Relaxed point defects in Y2Mo3O12 (Pba2)

Each is one defect in a periodic cell, named by the atoms that it adds and removes. Nearby atoms may have rearranged, and its site needn't be the most stable one. Unless it was free, the lattice is the bulk crystal's, which may come from another functional.

Y in place of one Mo atom (Mo11O48Y9, charge -3), relaxed in r2SCAN:
68
Lattice="10.3194 0 0 0 10.3525 0 0 0 10.6012" pbc="T T T"
Y 5.237 3.442 0.067
Y 4.582 7.239 0.054
Y 0.23 8.341 0.128
O 4.055 5.169 0.363
O 1.36 0.057 0.542
O 6.355 1.182 0.455
O 8.622 3.351 0.453
O 6.829 5.451 0.538
O 2.127 7.44 0.455
O 6.56 8.656 0.516
O 8.962 10.253 0.486
O 9.735 6.091 0.594
O 3.556 1.915 0.727
Y 1.909 5.315 0.894
Mo 3.101 0.246 0.96
Mo 8.422 4.966 1.09
Mo 7.266 10.157 1.061
O 0.123 2.108 2.277
O 5.565 3.316 2.369
O 4.79 7.327 2.387
O 9.991 8.337 2.374
O 3.351 10.25 2.67
O 8.392 4.806 2.849
O 7.212 10.108 2.837
O 1.791 5.422 2.965
Mo 10.248 2.14 4.01
Mo 5.182 3.051 4.054
Mo 5.216 7.323 4.075
Mo 0.015 8.2 4.082
O 6.865 6.758 4.306
O 5.292 1.296 4.422
O 3.529 3.519 4.364
O 1.667 8.712 4.395
O 8.632 1.597 4.458
O 0.058 3.804 4.646
O 1.215 1.15 4.702
O 10.054 6.532 4.656
O 5.157 9.012 4.714
Y 3.239 0.045 4.923
O 4.076 6.324 4.95
O 9.189 9.237 4.922
O 6.328 3.978 5.018
Y 1.963 5.198 4.953
Y 8.351 5.1 5.082
Y 7.139 10.29 5.089
O 3.45 1.549 6.532
O 1.589 6.768 6.574
O 3.196 9.162 6.73
O 6.877 1.383 6.786
O 8.608 3.653 6.769
O 1.935 3.88 6.914
O 8.069 6.31 6.937
O 7.159 8.994 6.947
Mo 2.344 7.92 7.662
Mo 2.662 2.53 7.781
Mo 7.744 2.532 7.811
Mo 7.546 7.621 8.005
O 1.494 1.516 8.618
O 8.936 1.663 8.747
O 3.483 7.059 8.656
O 1.112 8.676 8.661
O 3.94 3.07 8.859
O 6.66 3.41 8.884
O 6.111 7.125 8.871
O 8.819 8 9.155
O 1.087 3.693 10.408
Y 0.094 1.944 10.468
O 4.053 9.549 10.548

Mo in place of one O atom (Mo13O47Y8, charge +2), loosely relaxed in r2SCAN:
68
Lattice="10.3194 0 0 0 10.3525 0 0 0 10.6012" pbc="T T T"
Y 5.102 7.105 0.012
O 1.153 6.166 0.143
O 6.331 9.045 0.111
O 4.058 1.131 0.176
O 6.844 1.543 0.33
O 9.07 3.834 0.282
O 6.433 5.117 0.409
O 9.071 10.192 0.458
O 8.731 6.719 0.643
O 3.8 5.165 0.655
O 3.316 8.74 0.728
Mo 7.298 10.293 0.867
O 1.307 0.699 1.015
Mo 8.123 5.131 1.021
Mo 3.059 0.073 1.109
Mo 2.121 5.188 1.219
O 1.591 3.43 1.354
O 5.38 2.959 2.179
O 0.222 8.384 2.225
O 5.162 7.163 2.3
O 7.051 10.128 2.583
Mo 1.818 1.972 2.737
O 8.157 4.906 2.742
O 2.03 5.923 2.784
O 3.334 0.461 2.879
O 3.103 3.438 3.807
Mo 4.912 3.02 3.855
O 8.68 1.599 4.047
Mo 5.259 7.289 4.047
Mo 0.215 8.299 3.981
Mo 0.029 2.172 4.262
O 6.87 6.79 4.504
O 5.15 9.031 4.53
O 5.176 1.416 4.601
O 0.064 3.993 4.581
O 10.229 6.619 4.553
O 1.792 8.827 4.554
O 9.27 9.323 4.617
O 5.971 4.126 4.661
O 1.658 1.387 4.776
O 3.984 6.347 4.817
Y 7.192 10.307 4.858
Y 8.38 5.132 5.001
Y 1.887 5.358 5.041
Y 3.395 10.339 5.267
O 8.452 3.511 6.529
O 7.174 8.846 6.602
O 6.888 1.191 6.68
O 2.116 3.867 6.671
O 8.388 6.283 6.887
O 1.684 6.69 6.859
O 3.443 8.923 6.972
O 3.36 1.357 7.074
Mo 7.668 2.415 7.655
Mo 7.695 7.639 7.769
Mo 2.611 2.713 7.894
Mo 2.518 7.798 7.946
O 8.875 1.628 8.681
O 6.515 3.254 8.686
O 6.364 7.051 8.765
O 1.262 2.195 8.93
O 8.926 8.294 8.851
O 3.757 3.491 8.968
O 3.607 6.919 9.003
O 1.411 8.714 9.004
Y 10.081 1.906 10.467
Y 5.271 3.187 10.516
Y 10.274 8.207 10.586

Mo in place of one O atom (Mo13O47Y8, charge +4), loosely relaxed in r2SCAN:
68
Lattice="10.3194 0 0 0 10.3525 0 0 0 10.6012" pbc="T T T"
O 3.757 1.527 0.087
O 6.577 1.45 0.145
Y 5.166 7.185 0.089
O 1.1 6.063 0.211
O 8.974 3.706 0.253
O 8.767 6.624 0.327
O 6.37 5.134 0.414
O 9.04 0.028 0.468
O 3.606 4.811 0.543
O 6.578 8.899 0.468
O 1.31 0.132 0.565
O 3.795 9.116 0.845
Mo 7.287 0.063 0.947
Mo 8.119 5.121 0.898
Mo 3.012 0.291 1.068
Mo 1.981 4.967 1.212
O 1.274 3.211 1.547
O 5.315 2.97 2.188
O 0.01 8.225 2.192
O 4.962 6.953 2.325
O 8.25 5.069 2.632
O 7.173 0.231 2.685
O 3.022 0.91 2.806
O 2.094 5.716 2.772
Mo 1.655 2.449 3.458
Mo 5.015 2.97 3.884
Mo 0.158 8.221 3.931
Mo 5.204 7.244 4.025
O 3.167 3.472 4.163
O 0.222 3.961 4.169
O 6.856 6.823 4.407
O 1.794 8.717 4.38
O 5.102 9.016 4.376
O 5.223 1.351 4.574
O 6.193 3.994 4.633
O 10.28 6.546 4.595
O 9.206 9.191 4.618
O 1.396 1.116 4.749
O 9.05 1.508 4.752
Y 8.366 5.266 4.88
O 4.014 6.295 4.92
Y 7.226 10.326 4.945
Y 1.942 5.403 5.076
Y 3.343 10.19 5.134
Mo 0.069 2.482 5.306
O 8.887 3.596 6.367
O 1.521 3.437 6.53
O 7.03 8.915 6.617
O 7.005 1.429 6.7
O 8.27 6.335 6.826
O 3.279 1.252 6.929
O 3.375 8.804 6.857
O 1.805 6.404 7.005
Mo 7.879 2.62 7.603
Mo 2.597 2.607 7.783
Mo 7.656 7.709 7.753
Mo 2.563 7.694 7.956
O 3.869 3.562 8.482
O 9.076 1.785 8.577
O 6.765 3.49 8.618
O 6.39 7.152 8.829
O 8.92 8.427 8.75
O 1.374 8.576 8.905
O 1.505 2.098 9.05
O 3.665 6.994 9.127
Y 5.225 3.259 10.36
Y 10.211 1.882 10.502
Y 10.229 8.33 10.531

Mo in place of one O atom (Mo13O47Y8, charge -2), loosely relaxed in r2SCAN:
68
Lattice="10.3194 0 0 0 10.3525 0 0 0 10.6012" pbc="T T T"
Y 10.243 8.497 0.039
Y 5.119 7.171 0.057
Y 0.076 2.069 0.193
O 3.97 9.208 0.231
O 6.299 1.275 0.293
O 3.49 1.752 0.322
O 1.186 4.087 0.326
O 8.733 3.572 0.401
O 9.084 6.47 0.37
O 1.308 0.013 0.482
O 6.452 5.272 0.487
O 1.561 6.987 0.462
O 6.748 8.744 0.451
O 8.997 0.13 0.641
O 3.832 5.225 0.562
Mo 3.047 0.165 0.944
Mo 8.167 5.114 1.013
Mo 2.094 5.407 1.024
Mo 7.243 10.335 1.014
O 5.341 3.174 2.233
O 5.01 7.213 2.336
O 10.178 8.406 2.334
O 0.373 2.271 2.451
O 3.273 0.126 2.668
O 8.314 5.072 2.752
O 1.945 5.41 2.764
O 7.068 10.332 2.755
Mo 5.174 3.059 3.981
Mo 5.3 7.302 4.077
Mo 0.141 8.259 4.069
Mo 0.092 1.963 4.29
O 3.602 3.678 4.437
O 1.872 8.408 4.438
O 1.151 0.525 4.511
O 5.228 1.34 4.518
O 6.921 6.755 4.453
O 8.675 1.592 4.575
O 10.198 6.552 4.556
O 5.186 9.021 4.587
O 0.145 3.926 4.668
O 6.478 3.939 4.794
O 4.091 6.357 4.914
O 9.187 9.16 4.913
Y 7.178 0.007 5.042
Y 1.973 5.271 5.028
Y 3.24 10.289 5.025
Y 8.496 5.066 5.051
Mo 0.513 3.196 6.627
O 6.992 8.849 6.729
O 3.323 1.209 6.762
O 3.326 8.896 6.822
O 6.915 1.235 6.906
O 8.721 3.549 6.915
O 8.411 6.362 6.899
O 1.788 6.52 6.872
Mo 2.542 2.546 7.684
Mo 7.69 7.677 7.828
Mo 7.707 2.434 7.921
Mo 2.52 7.762 7.883
O 0.886 2.308 8.584
O 3.655 3.635 8.681
O 6.505 3.382 8.8
O 6.421 7.017 8.847
O 1.272 8.594 8.825
O 8.863 8.478 8.878
O 3.69 7.027 8.976
O 8.725 1.632 9.076
Y 5.007 3.361 10.432

Mo in place of one O atom (Mo13O47Y8, charge +3, atomic moments summing to 1 μB), loosely relaxed in r2SCAN:
68
Lattice="10.3194 0 0 0 10.3525 0 0 0 10.6012" pbc="T T T"
O 6.554 1.441 0.145
O 3.738 1.525 0.093
Y 5.156 7.173 0.088
O 1.134 6.128 0.221
O 8.948 3.694 0.251
O 8.788 6.619 0.327
O 6.38 5.146 0.416
O 6.581 8.893 0.442
O 9.04 0.049 0.472
O 1.292 0.116 0.482
O 3.651 4.879 0.54
O 3.778 9.098 0.822
Mo 7.285 0.058 0.936
Mo 8.125 5.122 0.9
Mo 2.98 0.27 1.039
Mo 2.018 5.013 1.215
O 1.288 3.295 1.435
O 5.294 2.977 2.165
O 0.025 8.244 2.19
O 5.003 6.968 2.324
O 8.257 5.066 2.634
O 7.16 0.201 2.674
O 2.888 0.857 2.772
O 2.124 5.766 2.78
Mo 1.564 2.437 3.449
Mo 4.999 2.974 3.871
Mo 0.158 8.209 3.935
Mo 5.228 7.235 4.035
O 3.2 3.439 4.149
O 0.218 3.92 4.218
O 6.877 6.797 4.425
O 1.782 8.717 4.403
O 5.093 8.997 4.398
O 5.202 1.329 4.527
O 6.189 3.985 4.633
O 10.278 6.527 4.581
O 9.19 9.157 4.62
O 8.973 1.448 4.785
Y 8.396 5.209 4.886
O 4.039 6.277 4.917
Y 7.216 10.338 4.949
O 1.425 1.112 4.981
Y 1.95 5.369 5.042
Y 3.327 10.242 5.145
Mo 0.058 2.362 5.359
O 8.862 3.562 6.418
O 1.641 3.534 6.492
O 7.044 8.903 6.625
O 6.93 1.416 6.73
O 8.29 6.322 6.825
O 3.382 8.846 6.865
O 3.392 1.306 6.961
O 1.812 6.446 6.959
Mo 7.843 2.589 7.625
Mo 2.631 2.659 7.749
Mo 7.669 7.694 7.752
Mo 2.568 7.712 7.935
O 3.874 3.609 8.521
O 9.02 1.736 8.612
O 6.753 3.491 8.643
O 6.401 7.137 8.829
O 8.928 8.419 8.752
O 1.372 8.575 8.894
O 1.487 2.146 8.985
O 3.676 7.004 9.098
Y 5.208 3.27 10.38
Y 10.238 1.914 10.464
Y 10.244 8.335 10.534

Mo in place of one O atom (Mo13O47Y8, charge +1, atomic moments summing to 1 μB), loosely relaxed in r2SCAN:
68
Lattice="10.3194 0 0 0 10.3525 0 0 0 10.6012" pbc="T T T"
Y 5.08 7.12 0.004
O 4.069 1.229 0.146
O 1.147 6.152 0.105
O 6.367 9.05 0.082
O 9.065 3.812 0.306
O 6.832 1.54 0.404
O 6.435 5.128 0.387
O 9.098 10.208 0.457
O 3.785 5.142 0.641
O 8.748 6.703 0.596
O 3.389 8.654 0.658
Mo 7.323 10.287 0.875
Mo 3.149 0.019 1.016
Mo 8.122 5.129 1.01
O 1.348 0.679 1.14
Mo 2.09 5.144 1.174
O 1.537 3.394 1.268
O 5.409 3.051 2.219
O 0.184 8.347 2.22
O 5.184 7.142 2.288
O 7.085 10.041 2.584
O 8.136 4.951 2.738
O 3.196 0.445 2.849
Mo 1.773 1.968 2.793
O 1.982 5.838 2.761
Mo 4.945 3.034 3.897
O 3.152 3.435 3.904
Mo 5.249 7.288 4.035
Mo 0.192 8.303 3.978
O 8.575 1.645 4.066
Mo 10.278 2.212 4.316
O 6.851 6.792 4.525
O 1.788 8.769 4.547
O 5.126 9.025 4.509
O 5.202 1.394 4.568
O 0.019 4.051 4.613
O 10.191 6.637 4.56
O 9.271 9.354 4.625
O 6.024 4.101 4.749
O 1.566 1.325 4.792
O 3.969 6.339 4.79
Y 7.196 10.347 4.849
Y 8.341 5.118 5.015
Y 1.855 5.346 5.029
Y 3.35 0.005 5.174
O 8.48 3.549 6.612
O 7.168 8.863 6.601
O 6.964 1.196 6.718
O 2.069 3.872 6.685
O 1.677 6.702 6.835
O 8.389 6.308 6.884
O 3.408 8.965 6.943
O 3.429 1.406 6.994
Mo 7.71 2.421 7.717
Mo 7.698 7.663 7.767
Mo 2.638 2.706 7.865
Mo 2.519 7.811 7.915
O 6.515 3.23 8.725
O 8.918 1.664 8.761
O 6.366 7.069 8.756
O 8.936 8.323 8.843
O 1.327 2.114 8.915
O 3.771 3.522 8.926
O 3.631 6.916 8.936
O 1.416 8.701 8.998
Y 10.204 1.909 10.537
Y 5.245 3.187 10.537
Y 10.283 8.218 10.588

Mo in place of one O atom (Mo13O47Y8, charge -1, atomic moments summing to 0.8 μB), loosely relaxed in r2SCAN:
68
Lattice="10.3194 0 0 0 10.3525 0 0 0 10.6012" pbc="T T T"
Y 5.12 7.18 0.034
Y 10.235 8.498 0.021
Y 0.073 2.054 0.168
O 3.957 9.198 0.246
O 6.309 1.284 0.305
O 3.5 1.741 0.34
O 1.197 4.074 0.292
O 8.75 3.579 0.405
O 9.079 6.471 0.375
O 1.549 6.965 0.426
O 6.746 8.752 0.445
O 1.302 0.014 0.486
O 6.452 5.271 0.485
O 9.004 0.135 0.644
O 3.829 5.229 0.562
Mo 3.04 0.159 0.958
Mo 8.165 5.115 1.016
Mo 2.092 5.397 0.995
Mo 7.249 10.337 1.017
O 5.343 3.176 2.25
O 5.017 7.231 2.318
O 10.171 8.405 2.315
O 0.423 2.344 2.485
O 3.247 0.124 2.685
O 1.931 5.407 2.735
O 8.292 5.063 2.756
O 7.078 10.334 2.757
Mo 5.159 3.053 3.993
Mo 0.119 8.25 4.045
Mo 5.293 7.317 4.055
Mo 0.109 2.011 4.277
O 3.571 3.659 4.431
O 6.911 6.772 4.442
O 1.835 8.438 4.426
O 5.232 1.337 4.523
O 10.175 6.551 4.523
O 1.14 0.587 4.583
O 8.709 1.623 4.583
O 5.183 9.029 4.576
O 6.45 3.945 4.812
O 0.129 3.969 4.797
O 4.076 6.362 4.877
O 9.195 9.175 4.89
Y 7.183 0.017 5.036
Y 8.44 5.08 5.047
Y 2.013 5.278 4.968
Y 3.239 10.286 5.035
Mo 0.553 3.183 6.722
O 6.997 8.846 6.704
O 3.37 1.201 6.776
O 3.299 8.847 6.793
O 6.949 1.238 6.902
O 8.709 3.57 6.935
O 1.757 6.446 6.856
O 8.426 6.367 6.888
Mo 2.614 2.519 7.744
Mo 7.691 7.681 7.813
Mo 7.707 2.442 7.932
Mo 2.493 7.717 7.852
O 0.929 2.209 8.601
O 3.68 3.642 8.723
O 6.497 3.37 8.806
O 6.416 7.021 8.823
O 1.262 8.558 8.793
O 8.851 8.488 8.868
O 3.671 7.017 8.954
O 8.736 1.649 9.087
Y 5.034 3.348 10.47

Mo in place of one Y atom (Mo13O48Y7, charge +3), loosely relaxed in r2SCAN:
68
Lattice="10.3194 0 0 0 10.3525 0 0 0 10.6012" pbc="T T T"
Y 0.034 1.946 0.005
Y 5.263 3.206 0.01
O 6.357 1.208 0.342
O 9.124 6.371 0.345
O 3.935 9.108 0.263
O 3.581 1.668 0.359
O 1.315 10.304 0.352
O 8.999 0.039 0.541
O 8.741 3.489 0.501
O 6.71 8.651 0.53
O 1.199 4.027 0.555
O 3.806 5.118 0.576
O 6.474 5.233 0.571
O 1.608 6.849 0.557
Mo 3.026 0.103 0.931
Mo 7.271 10.238 1.039
Mo 8.204 5.064 1.058
Mo 2.147 5.327 1.191
O 0.331 2.002 2.332
O 5.278 3.172 2.344
O 10.16 8.254 2.3
O 4.774 7.136 2.351
O 3.116 0.109 2.685
O 8.389 5.07 2.817
O 7.147 10.3 2.788
O 2.035 5.441 3.035
Mo 0.111 2.176 4.045
Mo 0.081 8.129 4.019
Mo 4.974 3.082 4.05
Mo 5.005 7.222 4.065
O 3.303 3.714 4.393
O 1.637 8.788 4.429
O 8.798 1.72 4.458
O 6.593 6.656 4.458
O 4.989 8.933 4.549
O 5.109 1.366 4.559
O 0.476 3.926 4.596
O 0.159 6.341 4.551
O 9.094 9.003 4.793
O 1.243 1.152 4.868
O 6.231 3.976 4.858
O 3.656 6.225 4.862
Y 3.219 0.019 4.997
Y 7.159 0.013 5.028
Mo 1.931 5.215 4.989
Y 8.285 5.142 5.076
O 1.739 6.506 6.37
O 2.129 4.14 6.518
O 8.613 3.713 6.713
O 6.909 8.934 6.709
O 7.062 1.346 6.779
O 3.331 1.49 6.789
O 8.403 6.53 6.759
O 3.206 8.973 6.819
Mo 2.682 2.802 7.724
Mo 2.462 7.66 7.682
Mo 7.836 2.547 7.803
Mo 7.631 7.746 7.788
O 3.914 3.449 8.75
O 1.191 8.281 8.679
O 9.052 1.779 8.813
O 1.405 2.235 8.754
O 3.608 6.921 8.754
O 6.373 7.007 8.773
O 6.655 3.317 8.858
O 8.805 8.492 8.866
Y 5.099 7.127 10.582
Y 10.215 8.403 10.594

Mo in place of one Y atom (Mo13O48Y7, charge +2, atomic moments summing to 0.9 μB), loosely relaxed in r2SCAN:
68
Lattice="10.3194 0 0 0 10.3525 0 0 0 10.6012" pbc="T T T"
Y 0.034 1.952 0.003
Y 5.254 3.21 0.003
O 6.354 1.205 0.3
O 9.122 6.371 0.318
O 3.937 9.118 0.269
O 3.58 1.674 0.396
O 1.313 10.307 0.361
O 8.999 0.043 0.53
O 8.729 3.489 0.492
O 1.184 4.025 0.514
O 6.466 5.236 0.543
O 1.612 6.849 0.543
O 6.711 8.655 0.513
O 3.805 5.105 0.589
Mo 3.022 0.103 0.949
Mo 8.195 5.07 1.036
Mo 7.269 10.243 1.016
Mo 2.134 5.317 1.169
O 0.309 2.027 2.328
O 5.3 3.166 2.337
O 4.831 7.153 2.326
O 10.177 8.261 2.284
O 3.111 0.09 2.699
O 8.365 5.093 2.79
O 7.134 10.322 2.761
O 1.994 5.393 3.001
Mo 0.071 8.153 4.017
Mo 0.093 2.18 4.05
Mo 5.009 3.086 4.051
Mo 5.036 7.248 4.053
O 3.349 3.728 4.406
O 8.792 1.676 4.474
O 6.612 6.646 4.489
O 1.622 8.813 4.457
O 5.114 1.37 4.569
O 0.363 3.932 4.599
O 0.111 6.397 4.559
O 5.03 8.972 4.551
O 6.287 3.957 4.846
O 3.688 6.304 4.808
O 9.064 9.027 4.766
O 1.268 1.187 4.857
Y 3.223 0 5.037
Y 7.131 0.009 5.014
Mo 1.944 5.162 4.955
Y 8.356 5.171 5.068
O 1.773 6.429 6.45
O 2.125 4.086 6.578
O 8.603 3.722 6.72
O 6.915 8.946 6.72
O 7.047 1.35 6.776
O 3.327 1.462 6.808
O 8.417 6.537 6.788
O 3.202 8.935 6.823
Mo 2.68 2.786 7.744
Mo 2.457 7.612 7.687
Mo 7.829 2.549 7.798
Mo 7.633 7.757 7.798
O 1.173 8.246 8.679
O 9.041 1.775 8.809
O 1.395 2.222 8.782
O 3.928 3.433 8.769
O 3.612 6.896 8.783
O 6.373 7.018 8.781
O 6.659 3.327 8.859
O 8.792 8.517 8.882
Y 5.08 7.125 10.582
Y 10.23 8.401 10.586
